Relaxed structures from a DFT study of an adlayer of dmap on Al-terminated θ-CuAl2(001)

They can include metastable forms and reference structures, such as a clean host or a free molecule. Learned potentials proposed many of the starting structures, and made any amorphous part.

A slab (Al80C5Cu30H12NO), relaxed in rev-vdW-DF2 with the first 60 atoms held:
129
Lattice="13.5152 0 0 0 13.5152 0 0 0 27.5" pbc="T T F"
Al 2.275 0.068 6
Al 5.474 0.428 6
Al 13.447 2.275 6
Al 3.131 2.635 6
Al 7.681 2.771 6
Al 10.88 3.131 6
Al 5.338 4.978 6
Al 8.537 5.338 6
Al 13.087 5.474 6
Al 2.771 5.834 6
Al 10.744 7.681 6
Al 0.428 8.041 6
Al 4.978 8.177 6
Al 8.177 8.537 6
Al 2.635 10.384 6
Al 5.834 10.744 6
Al 10.384 10.88 6
Al 0.068 11.24 6
Al 8.041 13.087 6
Al 11.24 13.447 6
Cu 0 0 7.218
Cu 9.461 1.352 7.218
Cu 5.406 2.703 7.218
Cu 1.352 4.055 7.218
Cu 10.812 5.406 7.218
Cu 6.758 6.758 7.218
Cu 2.703 8.109 7.218
Cu 12.164 9.461 7.218
Cu 8.109 10.812 7.218
Cu 4.055 12.164 7.218
Al 3.987 0.924 8.435
Al 7.186 1.284 8.435
Al 11.736 1.419 8.435
Al 1.419 1.779 8.435
Al 9.393 3.627 8.435
Al 12.591 3.987 8.435
Al 3.627 4.122 8.435
Al 6.826 4.482 8.435
Al 1.284 6.33 8.435
Al 4.482 6.69 8.435
Al 9.033 6.826 8.435
Al 12.232 7.186 8.435
Al 6.69 9.033 8.435
Al 9.889 9.393 8.435
Al 0.924 9.529 8.435
Al 4.122 9.889 8.435
Al 12.096 11.736 8.435
Al 1.779 12.096 8.435
Al 6.33 12.232 8.435
Al 9.529 12.591 8.435
Cu 0 0 9.653
Cu 9.461 1.352 9.653
Cu 5.406 2.703 9.653
Cu 1.352 4.055 9.653
Cu 10.812 5.406 9.653
Cu 6.758 6.758 9.653
Cu 2.703 8.109 9.653
Cu 12.164 9.461 9.653
Cu 8.109 10.812 9.653
Cu 4.055 12.164 9.653
Al 2.281 0.082 10.811
Al 5.483 0.401 10.812
Al 13.423 2.286 10.799
Al 3.119 2.622 10.804
Al 7.706 2.835 10.754
Al 10.892 3.123 10.812
Al 5.314 4.979 10.807
Al 8.545 5.343 10.819
Al 13.089 5.487 10.814
Al 2.785 5.824 10.812
Al 10.735 7.682 10.814
Al 0.416 8.019 10.809
Al 4.995 8.217 10.777
Al 8.21 8.536 10.8
Al 2.604 10.406 10.793
Al 5.851 10.795 10.835
Al 10.386 10.885 10.811
Al 0.079 11.233 10.802
Al 8.015 13.074 10.804
Al 11.237 13.422 10.801
Cu -0.001 0.003 12.108
Cu 9.456 1.33 12.124
Cu 5.398 2.686 12.118
Cu 1.345 4.063 12.115
Cu 10.812 5.403 12.127
Cu 6.76 6.729 12.112
Cu 2.685 8.089 12.109
Cu 12.17 9.45 12.115
Cu 8.075 10.842 12.176
Cu 4.094 12.172 12.179
Al 7.149 1.171 12.866
Al 3.838 0.971 13.038
Al 6.631 8.986 13.01
Al 4.139 9.822 12.988
Al 9.685 12.536 13.025
Al 11.744 1.448 13.084
Al 1.37 1.806 13.12
Al 9.355 3.625 13.083
Al 12.574 3.933 13.081
Al 3.628 4.149 13.094
Al 6.871 4.442 13.071
Al 1.23 6.336 13.088
Al 4.468 6.635 13.069
Al 9.045 6.873 13.094
Al 12.268 7.172 13.091
Al 9.889 9.354 13.077
Al 0.941 9.576 13.075
Al 12.154 11.709 13.129
Al 1.761 12.068 13.083
Al 6.167 11.778 13.549
O 6.735 13.498 14.23
H 7.664 2.215 15.547
C 7.068 0.129 15.629
H 7.231 9.615 15.716
N 6.077 11.388 15.734
H 4.871 9.651 15.8
H 8.193 11.106 15.781
H 8.111 13.294 15.769
H 5.936 1.956 15.922
H 3.968 11.193 15.86
C 6.954 1.57 16.09
C 7.279 10.623 16.151
C 4.87 10.67 16.208
H 5.079 13.165 16.241
C 6.09 12.739 16.352
H 7.191 1.641 17.162
H 7.315 10.545 17.253
H 4.868 10.623 17.312
H 6.327 12.665 17.429

A slab (Al80C5Cu30H12NO), relaxed in rev-vdW-DF2 with the first 60 atoms held:
129
Lattice="13.5152 0 0 0 13.5152 0 0 0 27.5" pbc="T T F"
Al 2.275 0.068 6
Al 5.474 0.428 6
Al 13.447 2.275 6
Al 3.131 2.635 6
Al 7.681 2.771 6
Al 10.88 3.131 6
Al 5.338 4.978 6
Al 8.537 5.338 6
Al 13.087 5.474 6
Al 2.771 5.834 6
Al 10.744 7.681 6
Al 0.428 8.041 6
Al 4.978 8.177 6
Al 8.177 8.537 6
Al 2.635 10.384 6
Al 5.834 10.744 6
Al 10.384 10.88 6
Al 0.068 11.24 6
Al 8.041 13.087 6
Al 11.24 13.447 6
Cu 0 0 7.218
Cu 9.461 1.352 7.218
Cu 5.406 2.703 7.218
Cu 1.352 4.055 7.218
Cu 10.812 5.406 7.218
Cu 6.758 6.758 7.218
Cu 2.703 8.109 7.218
Cu 12.164 9.461 7.218
Cu 8.109 10.812 7.218
Cu 4.055 12.164 7.218
Al 3.987 0.924 8.435
Al 7.186 1.284 8.435
Al 11.736 1.419 8.435
Al 1.419 1.779 8.435
Al 9.393 3.627 8.435
Al 12.591 3.987 8.435
Al 3.627 4.122 8.435
Al 6.826 4.482 8.435
Al 1.284 6.33 8.435
Al 4.482 6.69 8.435
Al 9.033 6.826 8.435
Al 12.232 7.186 8.435
Al 6.69 9.033 8.435
Al 9.889 9.393 8.435
Al 0.924 9.529 8.435
Al 4.122 9.889 8.435
Al 12.096 11.736 8.435
Al 1.779 12.096 8.435
Al 6.33 12.232 8.435
Al 9.529 12.591 8.435
Cu 0 0 9.653
Cu 9.461 1.352 9.653
Cu 5.406 2.703 9.653
Cu 1.352 4.055 9.653
Cu 10.812 5.406 9.653
Cu 6.758 6.758 9.653
Cu 2.703 8.109 9.653
Cu 12.164 9.461 9.653
Cu 8.109 10.812 9.653
Cu 4.055 12.164 9.653
Al 5.542 0.402 10.749
Al 2.262 0.094 10.801
Al 13.495 2.26 10.837
Al 3.103 2.626 10.807
Al 7.68 2.791 10.812
Al 10.918 3.109 10.781
Al 5.325 4.993 10.802
Al 8.527 5.322 10.811
Al 13.108 5.507 10.794
Al 2.783 5.834 10.807
Al 10.723 7.695 10.808
Al 0.419 8.033 10.803
Al 4.989 8.2 10.797
Al 8.192 8.537 10.813
Al 2.607 10.387 10.798
Al 5.829 10.729 10.81
Al 10.389 10.894 10.815
Al 0.073 11.24 10.81
Al 8.049 13.08 10.825
Al 11.243 13.422 10.805
Cu 9.431 1.349 12.118
Cu 5.379 2.711 12.125
Cu 10.793 5.424 12.109
Cu 6.767 6.765 12.113
Cu 2.703 8.115 12.107
Cu 12.154 9.46 12.116
Cu 8.107 10.816 12.13
Cu 4.037 12.156 12.111
Cu 0.042 0.039 12.177
Cu 1.358 4.02 12.179
Al 3.875 0.938 12.854
Al 11.689 1.456 13.042
Al 12.52 3.957 12.979
Al 3.677 4.304 13.012
Al 1.735 11.948 13.028
Al 7.136 1.24 13.083
Al 9.338 3.642 13.07
Al 6.853 4.482 13.09
Al 1.252 6.353 13.083
Al 4.516 6.766 13.13
Al 9.04 6.878 13.086
Al 12.275 7.172 13.077
Al 6.639 9.05 13.082
Al 9.876 9.356 13.09
Al 0.897 9.481 13.128
Al 4.151 9.878 13.082
Al 12.071 11.741 13.085
Al 6.322 12.271 13.084
Al 9.587 12.579 13.094
Al 0.987 1.941 13.542
O 2.691 1.321 14.233
H 4.018 2.429 15.378
C 3.172 1.73 15.536
N 0.697 2.12 15.694
H 0.947 0.003 15.768
H 4.522 0.059 15.771
H 12.226 2.838 15.841
H 13.481 4.109 15.797
H 12.786 0.574 15.89
H 2.15 3.594 15.922
C 0.305 0.779 16.201
C 2.039 2.531 16.189
C 13.23 3.113 16.189
C 3.692 0.532 16.318
H 2.92 13.285 16.49
H 0.372 0.752 17.303
H 4.08 0.867 17.292
H 2.078 2.445 17.29
H 13.246 3.139 17.293

A slab (Al80C5Cu30H12NO), relaxed in rev-vdW-DF2 with the first 60 atoms held:
129
Lattice="13.5152 0 0 0 13.5152 0 0 0 27.5" pbc="T T F"
Al 2.275 0.068 6
Al 5.474 0.428 6
Al 13.447 2.275 6
Al 3.131 2.635 6
Al 7.681 2.771 6
Al 10.88 3.131 6
Al 5.338 4.978 6
Al 8.537 5.338 6
Al 13.087 5.474 6
Al 2.771 5.834 6
Al 10.744 7.681 6
Al 0.428 8.041 6
Al 4.978 8.177 6
Al 8.177 8.537 6
Al 2.635 10.384 6
Al 5.834 10.744 6
Al 10.384 10.88 6
Al 0.068 11.24 6
Al 8.041 13.087 6
Al 11.24 13.447 6
Cu 0 0 7.218
Cu 9.461 1.352 7.218
Cu 5.406 2.703 7.218
Cu 1.352 4.055 7.218
Cu 10.812 5.406 7.218
Cu 6.758 6.758 7.218
Cu 2.703 8.109 7.218
Cu 12.164 9.461 7.218
Cu 8.109 10.812 7.218
Cu 4.055 12.164 7.218
Al 3.987 0.924 8.435
Al 7.186 1.284 8.435
Al 11.736 1.419 8.435
Al 1.419 1.779 8.435
Al 9.393 3.627 8.435
Al 12.591 3.987 8.435
Al 3.627 4.122 8.435
Al 6.826 4.482 8.435
Al 1.284 6.33 8.435
Al 4.482 6.69 8.435
Al 9.033 6.826 8.435
Al 12.232 7.186 8.435
Al 6.69 9.033 8.435
Al 9.889 9.393 8.435
Al 0.924 9.529 8.435
Al 4.122 9.889 8.435
Al 12.096 11.736 8.435
Al 1.779 12.096 8.435
Al 6.33 12.232 8.435
Al 9.529 12.591 8.435
Cu 0 0 9.653
Cu 9.461 1.352 9.653
Cu 5.406 2.703 9.653
Cu 1.352 4.055 9.653
Cu 10.812 5.406 9.653
Cu 6.758 6.758 9.653
Cu 2.703 8.109 9.653
Cu 12.164 9.461 9.653
Cu 8.109 10.812 9.653
Cu 4.055 12.164 9.653
Al 0.131 11.219 10.729
Al 7.973 13.113 10.734
Al 2.272 0.089 10.823
Al 5.456 0.429 10.832
Al 13.427 2.278 10.788
Al 3.125 2.619 10.808
Al 7.685 2.777 10.821
Al 10.91 3.11 10.8
Al 5.315 4.98 10.808
Al 8.522 5.31 10.789
Al 13.096 5.484 10.812
Al 2.785 5.832 10.811
Al 10.723 7.667 10.795
Al 0.419 8.017 10.81
Al 4.981 8.19 10.815
Al 8.186 8.514 10.793
Al 2.649 10.381 10.829
Al 5.824 10.721 10.812
Al 10.401 10.918 10.833
Al 11.248 13.467 10.88
Cu 5.404 2.696 12.129
Cu 1.361 4.073 12.105
Cu 10.824 5.388 12.107
Cu 6.741 6.746 12.111
Cu 2.7 8.117 12.13
Cu 12.139 9.435 12.114
Cu 8.113 10.78 12.112
Cu 4.05 12.167 12.14
Cu 13.484 0.034 12.153
Cu 9.492 1.356 12.154
Al 9.326 3.661 13.039
Al 12.586 3.865 13.012
Al 9.827 9.203 12.999
Al 12.209 11.675 13.009
Al 9.456 12.589 12.973
Al 3.914 0.946 13.1
Al 7.177 1.231 13.086
Al 1.442 1.808 13.07
Al 3.634 4.156 13.087
Al 6.841 4.474 13.094
Al 1.239 6.348 13.088
Al 4.46 6.641 13.084
Al 9.002 6.734 13.125
Al 12.266 7.151 13.085
Al 6.658 9.018 13.089
Al 0.911 9.562 13.08
Al 4.184 9.874 13.099
Al 1.747 12.051 13.076
Al 6.358 12.255 13.08
Al 11.709 1.419 13.322
O 10.819 12.12 14.21
N 11.521 1.151 15.57
H 13.291 13.477 15.647
H 9.553 0.428 15.669
H 10.059 2.68 15.74
C 10.829 12.215 15.652
H 0.023 1.71 15.825
H 11.751 3.249 15.77
H 9.993 10.239 15.93
H 8.779 11.544 15.923
H 11.836 11.908 15.985
C 10.547 0.138 16.055
C 12.879 0.875 16.096
C 11.071 2.458 16.11
C 9.795 11.272 16.251
H 10.506 0.189 17.161
H 12.853 0.775 17.197
H 11.057 2.426 17.215
H 9.831 11.307 17.35

A slab (Al80C10Cu30H24N2O2), relaxed in rev-vdW-DF2 with the first 60 atoms held:
148
Lattice="13.5152 0 0 0 13.5152 0 0 0 27.5" pbc="T T F"
Al 2.275 0.068 6
Al 5.474 0.428 6
Al 13.447 2.275 6
Al 3.131 2.635 6
Al 7.681 2.771 6
Al 10.88 3.131 6
Al 5.338 4.978 6
Al 8.537 5.338 6
Al 13.087 5.474 6
Al 2.771 5.834 6
Al 10.744 7.681 6
Al 0.428 8.041 6
Al 4.978 8.177 6
Al 8.177 8.537 6
Al 2.635 10.384 6
Al 5.834 10.744 6
Al 10.384 10.88 6
Al 0.068 11.24 6
Al 8.041 13.087 6
Al 11.24 13.447 6
Cu 0 0 7.218
Cu 9.461 1.352 7.218
Cu 5.406 2.703 7.218
Cu 1.352 4.055 7.218
Cu 10.812 5.406 7.218
Cu 6.758 6.758 7.218
Cu 2.703 8.109 7.218
Cu 12.164 9.461 7.218
Cu 8.109 10.812 7.218
Cu 4.055 12.164 7.218
Al 3.987 0.924 8.435
Al 7.186 1.284 8.435
Al 11.736 1.419 8.435
Al 1.419 1.779 8.435
Al 9.393 3.627 8.435
Al 12.591 3.987 8.435
Al 3.627 4.122 8.435
Al 6.826 4.482 8.435
Al 1.284 6.33 8.435
Al 4.482 6.69 8.435
Al 9.033 6.826 8.435
Al 12.232 7.186 8.435
Al 6.69 9.033 8.435
Al 9.889 9.393 8.435
Al 0.924 9.529 8.435
Al 4.122 9.889 8.435
Al 12.096 11.736 8.435
Al 1.779 12.096 8.435
Al 6.33 12.232 8.435
Al 9.529 12.591 8.435
Cu 0 0 9.653
Cu 9.461 1.352 9.653
Cu 5.406 2.703 9.653
Cu 1.352 4.055 9.653
Cu 10.812 5.406 9.653
Cu 6.758 6.758 9.653
Cu 2.703 8.109 9.653
Cu 12.164 9.461 9.653
Cu 8.109 10.812 9.653
Cu 4.055 12.164 9.653
Al 2.278 0.07 10.806
Al 5.486 0.395 10.807
Al 13.427 2.282 10.8
Al 3.102 2.603 10.783
Al 7.709 2.833 10.757
Al 10.887 3.118 10.806
Al 5.298 4.991 10.774
Al 8.551 5.337 10.817
Al 13.111 5.477 10.811
Al 2.726 5.843 10.826
Al 10.684 7.703 10.757
Al 0.435 8.013 10.798
Al 4.99 8.225 10.768
Al 8.183 8.551 10.813
Al 2.61 10.405 10.788
Al 5.853 10.795 10.834
Al 10.385 10.877 10.816
Al 0.08 11.236 10.799
Al 8.022 13.067 10.802
Al 11.231 13.415 10.793
Cu 13.507 -0.001 12.094
Cu 9.451 1.326 12.119
Cu 5.419 2.667 12.104
Cu 10.828 5.394 12.123
Cu 6.789 6.731 12.101
Cu 12.188 9.446 12.12
Cu 1.339 4.092 12.168
Cu 2.65 8.05 12.166
Cu 8.075 10.839 12.182
Cu 4.098 12.174 12.172
Al 7.156 1.154 12.855
Al 12.347 7.145 12.86
Al 3.826 0.98 13.025
Al 12.538 3.828 13.034
Al 3.692 4.131 12.986
Al 4.529 6.629 13.005
Al 6.625 8.979 13.031
Al 0.986 9.688 13.021
Al 4.133 9.824 12.974
Al 9.686 12.53 13.029
Al 11.709 1.354 13.128
Al 1.342 1.793 13.132
Al 9.368 3.617 13.099
Al 6.881 4.444 13.062
Al 9.07 6.875 13.085
Al 9.9 9.357 13.087
Al 12.16 11.708 13.137
Al 1.793 12.172 13.143
Al 1.73 6.145 13.531
Al 6.162 11.775 13.536
O 0.017 6.726 14.23
O 6.727 13.496 14.23
H 7.487 2.282 15.542
H 11.279 7.604 15.546
C 6.976 0.172 15.637
C 13.368 7.018 15.632
N 2.109 6.028 15.739
H 3.872 7.186 15.734
H 7.277 9.682 15.75
N 6.052 11.404 15.738
H 5.755 1.954 15.822
H 2.317 3.922 15.842
H 3.852 4.835 15.794
H 0.194 8.059 15.806
H 2.375 8.143 15.793
H 4.921 9.624 15.791
H 3.954 11.126 15.846
H 8.176 11.21 15.794
H 8.022 13.386 15.843
H 11.544 5.869 15.871
C 6.777 1.617 16.058
C 11.923 6.883 16.074
C 2.832 4.824 16.202
H 0.332 5.015 16.2
C 2.861 7.231 16.167
C 4.874 10.641 16.204
C 7.281 10.697 16.172
H 4.977 13.151 16.173
C 0.754 6.024 16.341
C 5.997 12.761 16.333
H 6.949 1.718 17.142
H 11.841 7.087 17.154
H 2.875 4.81 17.307
H 2.93 7.265 17.27
H 4.864 10.595 17.309
H 7.318 10.64 17.275
H 0.813 6.235 17.425
H 6.192 12.713 17.421

A slab (Al80C10Cu30H24N2O2), relaxed in rev-vdW-DF2 with the first 60 atoms held:
148
Lattice="13.5152 0 0 0 13.5152 0 0 0 27.5" pbc="T T F"
Al 2.275 0.068 6
Al 5.474 0.428 6
Al 13.447 2.275 6
Al 3.131 2.635 6
Al 7.681 2.771 6
Al 10.88 3.131 6
Al 5.338 4.978 6
Al 8.537 5.338 6
Al 13.087 5.474 6
Al 2.771 5.834 6
Al 10.744 7.681 6
Al 0.428 8.041 6
Al 4.978 8.177 6
Al 8.177 8.537 6
Al 2.635 10.384 6
Al 5.834 10.744 6
Al 10.384 10.88 6
Al 0.068 11.24 6
Al 8.041 13.087 6
Al 11.24 13.447 6
Cu 0 0 7.218
Cu 9.461 1.352 7.218
Cu 5.406 2.703 7.218
Cu 1.352 4.055 7.218
Cu 10.812 5.406 7.218
Cu 6.758 6.758 7.218
Cu 2.703 8.109 7.218
Cu 12.164 9.461 7.218
Cu 8.109 10.812 7.218
Cu 4.055 12.164 7.218
Al 3.987 0.924 8.435
Al 7.186 1.284 8.435
Al 11.736 1.419 8.435
Al 1.419 1.779 8.435
Al 9.393 3.627 8.435
Al 12.591 3.987 8.435
Al 3.627 4.122 8.435
Al 6.826 4.482 8.435
Al 1.284 6.33 8.435
Al 4.482 6.69 8.435
Al 9.033 6.826 8.435
Al 12.232 7.186 8.435
Al 6.69 9.033 8.435
Al 9.889 9.393 8.435
Al 0.924 9.529 8.435
Al 4.122 9.889 8.435
Al 12.096 11.736 8.435
Al 1.779 12.096 8.435
Al 6.33 12.232 8.435
Al 9.529 12.591 8.435
Cu 0 0 9.653
Cu 9.461 1.352 9.653
Cu 5.406 2.703 9.653
Cu 1.352 4.055 9.653
Cu 10.812 5.406 9.653
Cu 6.758 6.758 9.653
Cu 2.703 8.109 9.653
Cu 12.164 9.461 9.653
Cu 8.109 10.812 9.653
Cu 4.055 12.164 9.653
Al 2.295 0.092 10.789
Al 5.477 0.425 10.806
Al 13.419 2.267 10.799
Al 3.127 2.622 10.799
Al 7.688 2.791 10.8
Al 10.883 3.108 10.811
Al 5.306 4.987 10.793
Al 8.524 5.331 10.806
Al 13.109 5.534 10.756
Al 2.768 5.833 10.816
Al 10.742 7.668 10.816
Al 0.442 8.035 10.813
Al 4.958 8.197 10.802
Al 8.239 8.51 10.757
Al 2.686 10.365 10.835
Al 5.801 10.733 10.807
Al 10.397 10.92 10.774
Al 0.116 11.228 10.769
Al 8.009 13.117 10.783
Al 11.25 13.492 10.827
Cu 5.405 2.71 12.095
Cu 1.337 4.029 12.12
Cu 10.8 5.391 12.122
Cu 6.732 6.768 12.119
Cu 12.136 9.429 12.101
Cu 8.074 10.8 12.104
Cu 13.457 0.053 12.166
Cu 9.5 1.364 12.168
Cu 2.729 8.142 12.181
Cu 4.066 12.118 12.173
Al 12.551 3.873 12.86
Al 6.56 9.063 12.856
Al 1.578 1.717 13.022
Al 9.232 3.681 13.033
Al 4.421 6.532 13.029
Al 0.869 9.594 13.03
Al 12.036 11.689 13.007
Al 1.717 12.085 12.977
Al 6.386 12.392 13.025
Al 9.538 12.527 12.986
Al 4.062 0.908 13.143
Al 7.2 1.361 13.133
Al 3.599 4.057 13.136
Al 6.759 4.51 13.128
Al 1.246 6.317 13.086
Al 9.023 6.85 13.1
Al 12.28 7.148 13.085
Al 9.85 9.337 13.062
Al 11.555 0.974 13.532
Al 3.664 10.051 13.537
O 12.131 2.69 14.23
O 5.388 9.493 14.231
H 12.943 4.969 15.547
H 7.696 8.755 15.543
C 12.399 2.868 15.635
C 5.581 9.242 15.637
N 11.445 0.596 15.738
H 1.582 8.892 15.739
N 3.287 10.141 15.74
H 12.636 12.372 15.736
H 9.343 0.348 15.847
H 0.049 0.371 15.787
H 13.443 2.549 15.827
H 11.209 4.67 15.847
H 3.122 8.013 15.779
H 5.292 8.192 15.841
H 7.349 10.482 15.827
H 1.493 11.248 15.798
H 10.285 12.346 15.797
H 2.981 12.234 15.865
C 12.227 4.313 16.068
C 7.023 9.456 16.061
H 10.399 2.357 16.186
C 2.596 8.898 16.162
H 5.022 11.233 16.18
C 2.508 11.305 16.214
C 10.255 13.365 16.205
C 12.663 13.384 16.165
C 11.414 1.953 16.336
C 4.643 10.209 16.336
H 12.414 4.404 17.149
H 7.125 9.283 17.143
H 2.538 8.852 17.265
H 2.46 11.303 17.319
H 10.246 13.323 17.31
H 12.701 13.32 17.269
H 11.616 1.899 17.423
H 4.596 10.009 17.423

A slab (Al80C10Cu30H24N2O2), relaxed in rev-vdW-DF2 with the first 60 atoms held:
148
Lattice="13.5152 0 0 0 13.5152 0 0 0 27.5" pbc="T T F"
Al 2.275 0.068 6
Al 5.474 0.428 6
Al 13.447 2.275 6
Al 3.131 2.635 6
Al 7.681 2.771 6
Al 10.88 3.131 6
Al 5.338 4.978 6
Al 8.537 5.338 6
Al 13.087 5.474 6
Al 2.771 5.834 6
Al 10.744 7.681 6
Al 0.428 8.041 6
Al 4.978 8.177 6
Al 8.177 8.537 6
Al 2.635 10.384 6
Al 5.834 10.744 6
Al 10.384 10.88 6
Al 0.068 11.24 6
Al 8.041 13.087 6
Al 11.24 13.447 6
Cu 0 0 7.218
Cu 9.461 1.352 7.218
Cu 5.406 2.703 7.218
Cu 1.352 4.055 7.218
Cu 10.812 5.406 7.218
Cu 6.758 6.758 7.218
Cu 2.703 8.109 7.218
Cu 12.164 9.461 7.218
Cu 8.109 10.812 7.218
Cu 4.055 12.164 7.218
Al 3.987 0.924 8.435
Al 7.186 1.284 8.435
Al 11.736 1.419 8.435
Al 1.419 1.779 8.435
Al 9.393 3.627 8.435
Al 12.591 3.987 8.435
Al 3.627 4.122 8.435
Al 6.826 4.482 8.435
Al 1.284 6.33 8.435
Al 4.482 6.69 8.435
Al 9.033 6.826 8.435
Al 12.232 7.186 8.435
Al 6.69 9.033 8.435
Al 9.889 9.393 8.435
Al 0.924 9.529 8.435
Al 4.122 9.889 8.435
Al 12.096 11.736 8.435
Al 1.779 12.096 8.435
Al 6.33 12.232 8.435
Al 9.529 12.591 8.435
Cu 0 0 9.653
Cu 9.461 1.352 9.653
Cu 5.406 2.703 9.653
Cu 1.352 4.055 9.653
Cu 10.812 5.406 9.653
Cu 6.758 6.758 9.653
Cu 2.703 8.109 9.653
Cu 12.164 9.461 9.653
Cu 8.109 10.812 9.653
Cu 4.055 12.164 9.653
Al 2.279 0.081 10.799
Al 5.502 0.436 10.799
Al 13.444 2.278 10.806
Al 3.111 2.61 10.789
Al 7.671 2.726 10.827
Al 10.912 3.102 10.784
Al 5.29 4.99 10.768
Al 8.524 5.298 10.774
Al 13.12 5.485 10.807
Al 2.72 5.853 10.835
Al 10.682 7.709 10.757
Al 0.448 8.021 10.802
Al 4.964 8.183 10.813
Al 8.179 8.551 10.816
Al 2.638 10.385 10.816
Al 5.812 10.684 10.756
Al 10.398 10.887 10.806
Al 0.1 11.231 10.793
Al 8.038 13.111 10.811
Al 11.233 13.427 10.8
Cu 10.848 5.418 12.104
Cu 6.784 6.789 12.101
Cu 12.189 9.451 12.119
Cu 8.121 10.828 12.123
Cu 4.069 12.189 12.12
Cu 0.001 13.507 12.094
Cu 9.421 1.339 12.168
Cu 5.464 2.65 12.166
Cu 1.34 4.099 12.173
Cu 2.677 8.076 12.182
Al 12.361 7.155 12.856
Al 6.37 12.345 12.86
Al 3.828 0.986 13.021
Al 9.384 3.692 12.987
Al 12.535 3.826 13.025
Al 3.69 4.133 12.976
Al 6.886 4.529 13.006
Al 4.536 6.625 13.03
Al 0.985 9.686 13.029
Al 9.688 12.538 13.034
Al 11.721 1.342 13.133
Al 1.343 1.794 13.142
Al 9.072 6.881 13.062
Al 6.641 9.07 13.085
Al 9.898 9.368 13.1
Al 4.159 9.901 13.086
Al 12.162 11.708 13.128
Al 1.807 12.161 13.137
Al 7.366 1.73 13.532
Al 1.741 6.165 13.536
O 6.79 0.015 14.23
O 0.018 6.725 14.231
H 11.227 7.471 15.543
H 5.951 11.26 15.546
C 13.341 6.975 15.637
C 6.51 13.357 15.633
N 7.476 2.108 15.739
H 6.296 3.856 15.734
N 2.116 6.067 15.74
H 3.827 7.308 15.743
H 5.466 0.168 15.816
H 5.358 2.348 15.788
H 9.579 2.342 15.848
H 8.648 3.866 15.797
H 3.904 4.951 15.796
H 11.567 5.742 15.826
H 0.119 8.024 15.842
H 2.292 8.194 15.785
H 2.411 3.972 15.859
H 7.685 11.547 15.859
C 11.898 6.767 16.06
C 6.667 11.912 16.071
H 8.51 0.342 16.195
C 6.263 2.845 16.165
C 8.67 2.847 16.206
C 2.889 4.898 16.211
H 0.376 4.981 16.178
C 2.812 7.305 16.166
C 7.496 0.753 16.339
C 0.759 6.004 16.335
H 11.796 6.94 17.143
H 6.472 11.825 17.151
H 6.225 2.911 17.268
H 8.68 2.89 17.311
H 2.936 4.896 17.316
H 2.87 7.348 17.269
H 7.289 0.809 17.424
H 0.807 6.202 17.423
